Relaxed crystal structures

ReCl3 (R-3m), relaxed in r2SCAN+rVV10:
{"group": "R-3m", "cell": {"a": 10.215, "c": 20.3}, "sites": [["Re", "18h", 0.0787, 0.9213, 0.2742], ["Cl", "18h", 0.1059, 0.8941, 0.1657], ["Cl", "18h", 0.1059, 0.8941, 0.3887], ["Cl", "18h", 0.1569, 0.8431, 0.7235]]}

ReCl3 (P21/m), relaxed in r2SCAN+rVV10:
{"group": "P2_1/m", "cell": {"a": 8.193, "b": 10.21, "c": 7.728, "beta": 110.79}, "sites": [["Re", "2e", 0.3917, 0.25, 0.1915], ["Re", "4f", 0.1359, 0.1313, 0.1773], ["Cl", "2e", 0.4087, 0.25, 0.9086], ["Cl", "2e", 0.5757, 0.25, 0.4851], ["Cl", "2e", 0.8731, 0.25, 0.1513], ["Cl", "4f", 0.3942, 0.0141, 0.1911], ["Cl", "4f", 0.0247, 0.0918, 0.8512], ["Cl", "4f", 0.1907, 0.0925, 0.4806]]}

Cu2ReCl6 (P21/c), relaxed in r2SCAN+rVV10:
{"group": "P2_1/c", "cell": {"a": 6.044, "b": 10.638, "c": 6.229, "beta": 85.81}, "sites": [["Re", "2a", 0, 0, 0], ["Cu", "4e", 0.441, 0.8856, 0.0967], ["Cl", "4e", 0.2138, 0.0064, 0.3065], ["Cl", "4e", 0.2188, 0.1628, 0.834], ["Cl", "4e", 0.2374, 0.8449, 0.8198]]}

NaCuReCl6 (P21), relaxed in r2SCAN+rVV10:
{"group": "P2_1", "cell": {"a": 6.273, "b": 5.939, "c": 11.059, "beta": 90.18}, "sites": [["Re", "2a", 0.753, 0, 0.7408], ["Cu", "2a", 0.7589, 0.2755, 0.426], ["Na", "2a", 0.7552, 0.9732, 0.0947], ["Cl", "2a", 0.0573, 0.2221, 0.729], ["Cl", "2a", 0.6121, 0.2229, 0.899], ["Cl", "2a", 0.5774, 0.2289, 0.5957], ["Cl", "2a", 0.4385, 0.7676, 0.7432], ["Cl", "2a", 0.8898, 0.7674, 0.5847], ["Cl", "2a", 0.9043, 0.7658, 0.891]]}

AgCuReCl6 (P21), relaxed in r2SCAN+rVV10:
{"group": "P2_1", "cell": {"a": 6.215, "b": 5.848, "c": 11.008, "beta": 90.11}, "sites": [["Re", "2a", 0.7559, 0, 0.7427], ["Cu", "2a", 0.7521, 0.2674, 0.4232], ["Ag", "2a", 0.756, 0.9491, 0.0976], ["Cl", "2a", 0.0619, 0.2283, 0.7263], ["Cl", "2a", 0.6183, 0.2258, 0.9034], ["Cl", "2a", 0.5753, 0.2295, 0.5966], ["Cl", "2a", 0.4403, 0.7636, 0.7487], ["Cl", "2a", 0.8924, 0.7631, 0.5863], ["Cl", "2a", 0.9153, 0.767, 0.8933]]}

AgCuReCl6 (P21), relaxed in r2SCAN+rVV10:
{"group": "P2_1", "cell": {"a": 6.165, "b": 5.997, "c": 10.947, "beta": 90.5}, "sites": [["Re", "2a", 0.7604, 0, 0.7437], ["Cu", "2a", 0.6091, 0.5861, 0.5889], ["Ag", "2a", 0.7522, 0.9732, 0.1015], ["Cl", "2a", 0.0582, 0.2369, 0.7292], ["Cl", "2a", 0.6106, 0.2262, 0.9], ["Cl", "2a", 0.5786, 0.2144, 0.5872], ["Cl", "2a", 0.4385, 0.7722, 0.7454], ["Cl", "2a", 0.9239, 0.776, 0.5922], ["Cl", "2a", 0.9166, 0.7814, 0.8987]]}

NaCuReCl6 (P21), relaxed in r2SCAN+rVV10:
{"group": "P2_1", "cell": {"a": 6.252, "b": 6.057, "c": 10.99, "beta": 90.88}, "sites": [["Re", "2a", 0.759, 0, 0.7418], ["Cu", "2a", 0.6104, 0.5834, 0.5874], ["Na", "2a", 0.7502, 0.9904, 0.0975], ["Cl", "2a", 0.0549, 0.2304, 0.7322], ["Cl", "2a", 0.607, 0.2255, 0.8947], ["Cl", "2a", 0.5837, 0.2151, 0.5851], ["Cl", "2a", 0.4404, 0.7751, 0.7403], ["Cl", "2a", 0.9184, 0.777, 0.5913], ["Cl", "2a", 0.9084, 0.7806, 0.8973]]}

AgCuReCl6 (P21), relaxed in optB86b-vdW:
{"group": "P2_1", "cell": {"a": 6.198, "b": 5.95, "c": 10.982, "beta": 90.79}, "sites": [["Re", "2a", 0.7597, 0, 0.7423], ["Cu", "2a", 0.6104, 0.5919, 0.6019], ["Ag", "2a", 0.7513, 0.9547, 0.1001], ["Cl", "2a", 0.0579, 0.2377, 0.7255], ["Cl", "2a", 0.6211, 0.2313, 0.8998], ["Cl", "2a", 0.5767, 0.2157, 0.587], ["Cl", "2a", 0.4322, 0.7786, 0.7506], ["Cl", "2a", 0.9263, 0.7739, 0.5917], ["Cl", "2a", 0.9171, 0.7787, 0.8967]]}

AgCuReCl6 (R3), relaxed in r2SCAN+rVV10:
{"group": "R3", "cell": {"a": 6.358, "c": 16.916}, "sites": [["Re", "3a", 0, 0, 0], ["Cu", "3a", 0, 0, 0.2568], ["Ag", "3a", 0, 0, 0.7135], ["Cl", "9b", 0.2734, 0.9548, 0.0813], ["Cl", "9b", 0.6998, 0.0124, 0.9178]]}

AgCuReCl6 (R3), relaxed in r2SCAN+rVV10:
{"group": "R3", "cell": {"a": 6.328, "c": 17.267}, "sites": [["Re", "3a", 0, 0, 0], ["Cu", "3a", 0, 0, 0.2543], ["Ag", "3a", 0, 0, 0.4817], ["Cl", "9b", 0.3152, 0.0209, 0.0754], ["Cl", "9b", 0.6955, 0.0026, 0.9172]]}

AgCuReCl6 (R-3), relaxed in r2SCAN+rVV10:
{"group": "R-3", "cell": {"a": 6.28, "c": 34.654}, "sites": [["Re", "6c", 0, 0, 0.7523], ["Cu", "6c", 0, 0, 0.1212], ["Ag", "6c", 0, 0, 0.3535], ["Cl", "18f", 0.6988, 0.0165, 0.791], ["Cl", "18f", 0.2772, 0.9537, 0.7116]]}
